Relaxed point defects in Y7Co6Al5 (Pmc21)

Each is one defect in a periodic cell, named by the atoms that it adds and removes. Nearby atoms may have rearranged, and its site needn't be the most stable one. Unless it was free, the lattice is the bulk crystal's, which may come from another functional.

One Co vacancy (Al20Co23Y28, net moment 1.3 μB), relaxed in r2SCAN:
71
Lattice="-4.5902 0 7.4622 0 0 14.9243 0 20.2075 29.8486" pbc="T T T"
Y 0 0.843 1.338
Y 0 4.102 7.726
Y 0 1.038 8.35
Co -2.343 2.35 8.529
Co 0 5.582 10.171
Y -2.141 0.538 10.811
Y 0 3.122 11.495
Co -2.317 4.643 12.386
Al 0 5.957 12.63
Al -2.312 2.328 13.557
Co 0 1.526 13.772
Co 0 8.043 13.921
Y -2.279 6.432 14.731
Y 0 3.963 15.117
Co -2.247 2.35 15.991
Al 0 7.687 16.377
Al -2.288 4.367 17.323
Co 0 5.555 17.614
Y -2.449 0.538 18.273
Y -2.29 7.188 18.464
Y 0 3.091 18.976
Y 0 9.663 18.976
Co -2.273 4.643 19.848
Al 0 5.937 20.089
Al 0 12.505 20.101
Al -2.278 2.328 21.019
Al -2.295 9.244 21.065
Co 0 8.023 21.38
Y -2.311 6.432 22.193
Y 0 10.518 22.704
Co -2.3 8.88 23.53
Al 0 7.67 23.829
Al 0 14.237 23.821
Al -2.302 4.367 24.785
Al -2.295 10.965 24.801
Co 0 12.155 25.112
Y -2.3 7.188 25.926
Y -2.303 13.799 25.929
Y 0 9.659 26.433
Y 0 16.25 26.353
Co -2.298 11.323 27.252
Al 0 12.505 27.557
Al -2.295 9.244 28.527
Al -2.278 15.863 28.515
Co 0 14.61 28.798
Y -2.299 13.001 29.645
Y 0 10.531 30.167
Y 0 16.996 30.253
Co -2.29 8.88 30.992
Co -2.309 15.483 31.003
Al 0 14.199 31.289
Al -2.313 17.688 32.246
Al -2.296 10.965 32.263
Co 0 18.691 32.477
Co 0 12.139 32.582
Y -2.287 13.799 33.392
Y 0 16.309 33.859
Co -2.293 11.323 34.714
Co -2.233 17.954 34.674
Y 0 19.62 34.926
Al -2.312 15.863 35.977
Co 0 14.618 36.262
Y -2.291 13.001 37.107
Y -2.366 19.437 37.157
Y 0 17.069 37.613
Co -2.281 15.483 38.465
Al -2.278 17.688 39.708
Co 0 18.834 39.773
Co -2.357 17.954 42.136
Y 0 19.329 42.415
Y -2.224 19.437 44.619

One Al vacancy (Al19Co24Y28), relaxed in r2SCAN:
71
Lattice="-4.5902 0 7.4622 0 0 14.9243 0 20.2075 29.8486" pbc="T T T"
Y -0.02 4.063 7.683
Y -0.097 1.001 8.321
Co -2.364 2.388 8.515
Y -4.564 0.899 8.807
Co -0.024 5.573 10.123
Y -2.149 0.52 10.838
Y -0.06 3.128 11.44
Co -2.314 4.627 12.418
Al -0.019 5.966 12.584
Co -2.304 2.374 13.537
Co -0.184 1.5 13.683
Co -0.026 8.036 13.892
Y -2.316 6.454 14.721
Y -0.077 3.962 15.025
Co -2.315 2.32 15.842
Al -0.02 7.671 16.349
Al -2.287 4.279 17.304
Co -0.042 5.517 17.587
Y -2.482 0.587 18.205
Y -2.316 7.148 18.414
Y -0.034 9.655 18.94
Co -2.3 4.595 19.824
Al -0.028 5.932 20.057
Al -0.027 12.499 20.057
Al -2.374 2.257 21.001
Al -2.323 9.23 21.027
Co -0.029 8.022 21.346
Y -2.333 6.417 22.165
Y -0.032 10.518 22.659
Co -2.327 8.867 23.494
Al -0.036 7.678 23.799
Al -0.029 14.236 23.768
Al -2.356 4.382 24.772
Al -2.321 10.952 24.761
Co -0.026 12.153 25.068
Y -2.328 7.188 25.9
Y -2.333 13.789 25.88
Y -0.025 16.232 26.28
Y -0.022 9.653 26.399
Y -4.56 3.048 26.535
Co -2.326 11.318 27.208
Al -0.03 12.501 27.513
Al -2.322 9.246 28.491
Al -2.305 15.85 28.458
Co -0.031 14.611 28.748
Y -2.326 12.997 29.599
Y -0.024 10.522 30.127
Y -0.047 17.001 30.205
Co -2.318 8.878 30.963
Co -2.339 15.483 30.965
Al -0.029 14.199 31.24
Al -2.325 10.964 32.223
Al -2.343 17.728 32.183
Co -0.028 18.704 32.422
Co -0.029 12.135 32.537
Y -2.313 13.792 33.349
Y -0.032 16.308 33.799
Co -2.251 17.934 34.612
Co -2.321 11.318 34.679
Y -0.06 19.602 34.881
Al -2.344 15.87 35.932
Co -0.024 14.617 36.21
Y -2.321 13.003 37.059
Y -2.423 19.4 37.116
Y -0.012 17.08 37.552
Co -2.309 15.486 38.415
Al -2.309 17.697 39.658
Co -0.037 18.823 39.715
Co -2.386 17.955 42.095
Y -2.223 19.559 44.535
Y -4.574 19.274 49.809
